Relaxed point defects in Ba3CaRu2O9 (P63/mmc)

Each is one defect in a periodic cell, named by the atoms that it adds and removes. Nearby atoms may have rearranged, and its site needn't be the most stable one. Unless it was free, the lattice is the bulk crystal's, which may come from another functional.

One interstitial Li atom (Ba18Ca6LiO54Ru12, net moment 1 μB), relaxed in r2SCAN with the lattice free:
91
Lattice="-8.8379 -5.107 0.0084 8.8378 -5.1069 -0.0837 -0.0767 0.1084 14.7219" pbc="T T T"
Ca 8.807 -5.099 -0.077
Ca -2.953 -5.094 -0.021
Ca 2.93 -5.065 -0.045
O -2.906 -6.976 1.198
O 2.969 -6.935 1.193
O 0.016 -1.885 1.213
O -1.339 -4.268 1.291
O 7.291 -4.263 1.332
O -7.252 -4.246 1.308
O 4.55 -4.23 1.252
Ba -5.91 -6.786 1.443
Ba 0.033 -6.828 1.381
Ba 5.86 -6.806 1.375
O -4.507 -4.229 1.394
O 1.412 -4.238 1.364
Ru 0.005 -3.421 2.3
Ru 5.903 -3.412 2.269
Ru -5.876 -3.416 2.428
O -4.287 -7.715 3.569
O -1.621 -7.718 3.631
O 1.575 -7.704 3.56
Ba -2.955 -5.08 3.65
Ba 2.945 -5.094 3.604
O -1.347 -2.617 3.591
O 1.316 -2.611 3.649
O 4.322 -7.675 3.652
Ba -8.832 -5.082 3.665
O -0.009 -4.921 3.7
O 5.879 -4.914 3.664
O -5.911 -4.991 3.769
Ru -2.983 -8.45 4.967
Ru -5.909 -3.363 4.953
Ru -0.04 -3.345 4.99
Ba -0.022 -6.769 5.837
Ba 5.863 -6.762 5.818
O 1.519 -9.218 5.935
O 2.884 -6.855 5.904
O -3.004 -6.823 5.909
O -0.085 -1.715 5.929
Ba 2.916 -1.663 5.879
O -1.44 -4.106 5.987
O 4.443 -4.091 5.953
O -1.649 -9.204 6.063
O -4.567 -4.119 6.089
O 1.299 -4.092 6.086
Ca -2.934 -5.094 7.32
Ca 2.931 -5.065 7.288
Ca -0.031 0.02 7.34
Ba -5.902 -3.389 8.277
O 4.585 -6.086 8.432
O -1.29 -6.091 8.513
O 1.639 -0.981 8.476
O 0.082 -8.469 8.714
O -4.458 -6.069 8.655
O 1.458 -6.087 8.653
Ba -0.009 -3.386 8.711
Ba 5.879 -3.389 8.681
O -1.518 -0.97 8.728
O -2.901 -3.356 8.753
O 3.003 -3.345 8.757
Ru 0.027 -6.821 9.63
Ru 2.943 -1.677 9.633
Ru -2.97 -1.71 9.672
O -0.025 -5.226 10.892
O 5.788 -5.227 10.854
O -5.958 -5.149 10.887
O -1.354 -7.521 10.967
Ba -3.01 -5.047 10.994
Ba 2.862 -5.009 11.002
Ba 8.731 -5.046 10.956
O -4.383 -2.419 11.011
O 1.556 -2.348 10.976
O 1.305 -7.527 11.12
O -4.631 -7.449 11.11
Li -5.963 -3.335 11.062
O -1.727 -2.416 11.141
Ru -0.102 -6.668 12.347
Ru 5.754 -6.672 12.312
Ru -6.007 -6.627 12.363
O -1.533 -5.797 13.211
O 4.35 -5.799 13.217
Ba -3.051 -8.371 13.299
O -7.429 -5.78 13.265
O 7.103 -5.797 13.284
Ba -0.109 -3.266 13.321
O -4.68 -5.772 13.382
O 1.214 -5.793 13.369
O 2.786 -3.05 13.439
O -0.173 -8.167 13.475
O -3.114 -3.058 13.531
Ba 2.814 -8.357 13.76
